Relaxed structures: Cu3AsS4

In Cu3AsS4, one Cu atom in 15 (site 1 of 2) was replaced by Mg, Co or Pb. All runs used one cell of 40 atoms, in which the atoms and the lattice relaxed.

Mg substituting for Cu (site 1 of 2) in Cu3AsS4 (I-42m), 1 in 15, relaxed in r2SCAN:
{"group": "I-4", "cell": {"a": 11.88, "c": 10.489}, "sites": [["As", "2b", 0, 0, 0.5], ["As", "8g", 0.1007, 0.3049, 0.0029], ["Cu", "2c", 0, 0.5, 0.25], ["Cu", "2d", 0, 0.5, 0.75], ["Cu", "8g", 0.0987, 0.7973, 0.2514], ["Cu", "8g", 0.1002, 0.2989, 0.4998], ["Cu", "8g", 0.1035, 0.7987, 0.7477], ["Mg", "2a", 0, 0, 0], ["S", "8g", 0.0491, 0.6494, 0.6258], ["S", "8g", 0.05, 0.1498, 0.3732], ["S", "8g", 0.0511, 0.649, 0.1268], ["S", "8g", 0.0529, 0.1605, 0.8664], ["S", "8g", 0.2496, 0.7501, 0.374]]}

Mg substituting for Cu (site 1 of 2) in Cu3AsS4 (I-42m), 1 in 15, relaxed in PBEsol:
{"group": "I-4", "cell": {"a": 11.807, "c": 10.402}, "sites": [["As", "2b", 0, 0, 0.5], ["As", "8g", 0.1006, 0.3053, 0.0032], ["Cu", "2c", 0, 0.5, 0.25], ["Cu", "2d", 0, 0.5, 0.75], ["Cu", "8g", 0.0988, 0.7971, 0.2513], ["Cu", "8g", 0.0999, 0.2986, 0.5], ["Cu", "8g", 0.1035, 0.7986, 0.7478], ["Mg", "2a", 0, 0, 0], ["S", "8g", 0.0471, 0.6501, 0.6274], ["S", "8g", 0.0506, 0.1517, 0.3716], ["S", "8g", 0.0529, 0.1604, 0.8641], ["S", "8g", 0.0535, 0.6482, 0.1282], ["S", "8g", 0.2479, 0.2503, 0.6273]]}

Co substituting for Cu (site 1 of 2) in Cu3AsS4 (I-42m), 1 in 15, relaxed in r2SCAN:
{"group": "I-4", "cell": {"a": 11.811, "c": 10.404}, "sites": [["As", "2b", 0, 0, 0.5], ["As", "8g", 0.1018, 0.303, 0.9987], ["Co", "2a", 0, 0, 0], ["Cu", "2c", 0, 0.5, 0.25], ["Cu", "2d", 0, 0.5, 0.75], ["Cu", "8g", 0.0969, 0.8014, 0.7526], ["Cu", "8g", 0.0978, 0.8038, 0.2462], ["Cu", "8g", 0.105, 0.2996, 0.5006], ["S", "8g", 0.0454, 0.6525, 0.6279], ["S", "8g", 0.0457, 0.1375, 0.8791], ["S", "8g", 0.0484, 0.65, 0.126], ["S", "8g", 0.0504, 0.1487, 0.3752], ["S", "8g", 0.2471, 0.7486, 0.3689]]}

Co substituting for Cu (site 1 of 2) in Cu3AsS4 (I-42m), 1 in 15, relaxed in PBEsol:
{"group": "I-4", "cell": {"a": 11.727, "c": 10.334}, "sites": [["As", "2b", 0, 0, 0.5], ["As", "8g", 0.1016, 0.3025, 0.9978], ["Co", "2a", 0, 0, 0], ["Cu", "2c", 0, 0.5, 0.25], ["Cu", "2d", 0, 0.5, 0.75], ["Cu", "8g", 0.0973, 0.8015, 0.7521], ["Cu", "8g", 0.0977, 0.803, 0.247], ["Cu", "8g", 0.105, 0.2995, 0.5001], ["S", "8g", 0.043, 0.6533, 0.6294], ["S", "8g", 0.0453, 0.1357, 0.8769], ["S", "8g", 0.0505, 0.6494, 0.1272], ["S", "8g", 0.0512, 0.1512, 0.3733], ["S", "8g", 0.2481, 0.7506, 0.368]]}

Pb substituting for Cu (site 1 of 2) in Cu3AsS4 (I-42m), 1 in 15, relaxed in r2SCAN:
{"group": "I-4", "cell": {"a": 12.049, "c": 10.421}, "sites": [["As", "2b", 0, 0, 0.5], ["As", "8g", 0.1, 0.3121, 0.9998], ["Cu", "2c", 0, 0.5, 0.25], ["Cu", "2d", 0, 0.5, 0.75], ["Cu", "8g", 0.0983, 0.7921, 0.2548], ["Cu", "8g", 0.1021, 0.296, 0.4964], ["Cu", "8g", 0.1062, 0.7974, 0.7493], ["Pb", "2a", 0, 0, 0], ["S", "8g", 0.0439, 0.6511, 0.625], ["S", "8g", 0.0506, 0.1496, 0.369], ["S", "8g", 0.052, 0.6483, 0.1266], ["S", "8g", 0.0612, 0.1823, 0.8502], ["S", "8g", 0.2464, 0.2514, 0.1207]]}

Pb substituting for Cu (site 1 of 2) in Cu3AsS4 (I-42m), 1 in 15, relaxed in PBEsol:
{"group": "I-4", "cell": {"a": 11.953, "c": 10.349}, "sites": [["As", "2b", 0, 0, 0.5], ["As", "8g", 0.0994, 0.3119, 0.0003], ["Cu", "2c", 0, 0.5, 0.25], ["Cu", "2d", 0, 0.5, 0.75], ["Cu", "8g", 0.0983, 0.7922, 0.2553], ["Cu", "8g", 0.1016, 0.2966, 0.4977], ["Cu", "8g", 0.1064, 0.7977, 0.7491], ["Pb", "2a", 0, 0, 0], ["S", "8g", 0.0426, 0.6518, 0.6272], ["S", "8g", 0.0511, 0.1513, 0.369], ["S", "8g", 0.0549, 0.6474, 0.1285], ["S", "8g", 0.0609, 0.181, 0.8474], ["S", "8g", 0.2485, 0.2506, 0.1222]]}
